Relaxed crystal structures

Mn2NiSn6 (I4/m), relaxed in r2SCAN:
{"group": "I4/m", "cell": {"a": 6.637, "c": 16.503}, "sites": [["Ni", "4e", 0, 0, 0.0828], ["Mn", "4e", 0, 0, 0.2491], ["Mn", "4e", 0, 0, 0.4167], ["Sn", "8h", 0.3259, 0.1575, 0], ["Sn", "16i", 0.1585, 0.3347, 0.1642]]}

Ac12Ni2Sn3 (I4/mmm), relaxed in r2SCAN:
{"group": "I4/mmm", "cell": {"a": 10.427, "c": 11.524}, "sites": [["Ac", "8h", 0.3156, 0.3156, 0], ["Ac", "16n", 0, 0.2485, 0.1976], ["Ni", "4e", 0, 0, 0.3759], ["Sn", "2a", 0, 0, 0], ["Sn", "4c", 0, 0.5, 0]]}

La5Ni2Sn (I4/mcm), relaxed in r2SCAN:
{"group": "I4/mcm", "cell": {"a": 8.118, "c": 13.802}, "sites": [["La", "4c", 0, 0, 0], ["La", "16l", 0.1567, 0.6567, 0.1358], ["Ni", "8h", 0.3746, 0.8746, 0], ["Sn", "4a", 0, 0, 0.25]]}

La5NiSn2 (Fmmm), relaxed in r2SCAN:
{"group": "Fmmm", "cell": {"a": 11.873, "b": 12.455, "c": 13.6}, "sites": [["La", "8e", 0.25, 0.25, 0], ["La", "16m", 0, 0.1423, 0.1438], ["La", "16n", 0.3165, 0, 0.1368], ["Ni", "8g", 0.1202, 0, 0], ["Sn", "8h", 0, 0.3586, 0], ["Sn", "8f", 0.25, 0.25, 0.25]]}

La5NiSnAs (Fmmm), relaxed in r2SCAN:
{"group": "Fmmm", "cell": {"a": 11.419, "b": 11.973, "c": 14.009}, "sites": [["La", "8e", 0.25, 0.25, 0], ["La", "16m", 0, 0.1443, 0.1396], ["La", "16n", 0.3373, 0, 0.1363], ["Ni", "8g", 0.1478, 0, 0], ["As", "8h", 0, 0.346, 0], ["Sn", "8f", 0.25, 0.25, 0.25]]}

La5Ni2Sn (I4/mcm), relaxed in PBEsol:
{"group": "I4/mcm", "cell": {"a": 7.947, "c": 13.576}, "sites": [["La", "4c", 0, 0, 0], ["La", "16l", 0.1584, 0.6584, 0.1371], ["Ni", "8h", 0.3776, 0.8776, 0], ["Sn", "4a", 0, 0, 0.25]]}

La5Ni2Sn (Fmmm), relaxed in r2SCAN:
{"group": "Fmmm", "cell": {"a": 18.13, "b": 15.709, "c": 6.321}, "sites": [["La", "8i", 0, 0, 0.2536], ["La", "16o", 0.0892, 0.1984, 0], ["La", "16o", 0.3078, 0.1184, 0], ["Ni", "8f", 0.25, 0.25, 0.25], ["Ni", "8h", 0, 0.352, 0], ["Sn", "8g", 0.16, 0, 0]]}

La5Ni2Sn (Cmcm), relaxed in r2SCAN:
{"group": "Cmcm", "cell": {"a": 16.872, "b": 7.801, "c": 7.096}, "sites": [["La", "8e", 0.367, 0, 0], ["La", "4c", 0, 0.1692, 0.25], ["La", "8g", 0.1817, 0.88, 0.25], ["Ni", "8g", 0.3287, 0.7117, 0.25], ["Sn", "4c", 0, 0.7203, 0.25]]}

La5Ni2Sn (Ima2), relaxed in PBEsol:
{"group": "Ima2", "cell": {"a": 13.567, "b": 8.216, "c": 7.759}, "sites": [["La", "4b", 0.25, 0.0307, 0], ["La", "8c", 0.1143, 0.6865, 0.2032], ["La", "8c", 0.1138, 0.1416, 0.3911], ["Ni", "4b", 0.25, 0.1159, 0.6665], ["Ni", "4b", 0.25, 0.6228, 0.92], ["Sn", "4a", 0, 0, 0.0303]]}
